Relaxed surfaces of ThNI (P4/nmm)

Miller indices refer to the conventional cell with roughly a = 4.1 Å, c = 9.2 Å. A slab's termination, or an adsorbate's site, needn't be the most stable one. Unless it was free, the lattice is the bulk crystal's, which may come from another functional.

A (001) slab (4 I, 4 N and 4 Th atoms), relaxed in r2SCAN+rVV10:
12
Lattice="4.1039 0 0 0 4.1039 0 0 0 30.9607" pbc="T T F"
I 3.078 3.078 7.727
Th 1.026 1.026 9.719
N 3.078 1.026 10.857
N 1.026 3.078 10.857
Th 3.078 3.078 11.995
I 1.026 1.026 13.965
I 3.078 3.078 16.996
Th 1.026 1.026 18.966
N 3.078 1.026 20.104
N 1.026 3.078 20.104
Th 3.078 3.078 21.242
I 1.026 1.026 23.233

A (001) slab (6 I, 6 N and 6 Th atoms), relaxed in r2SCAN+rVV10 with the first 6 atoms held:
18
Lattice="4.1039 0 0 0 4.1039 0 0 0 40.1138" pbc="T T F"
I 3.078 3.078 16.963
Th 1.026 1.026 18.916
N 3.078 1.026 20.057
N 1.026 3.078 20.057
Th 3.078 3.078 21.198
I 1.026 1.026 23.151
I 3.078 3.078 7.727
Th 1.026 1.026 9.719
N 3.078 1.026 10.857
N 1.026 3.078 10.857
Th 3.078 3.078 11.995
I 1.026 1.026 13.965
I 3.078 3.078 26.149
Th 1.026 1.026 28.119
N 3.078 1.026 29.257
N 1.026 3.078 29.257
Th 3.078 3.078 30.395
I 1.026 1.026 32.387
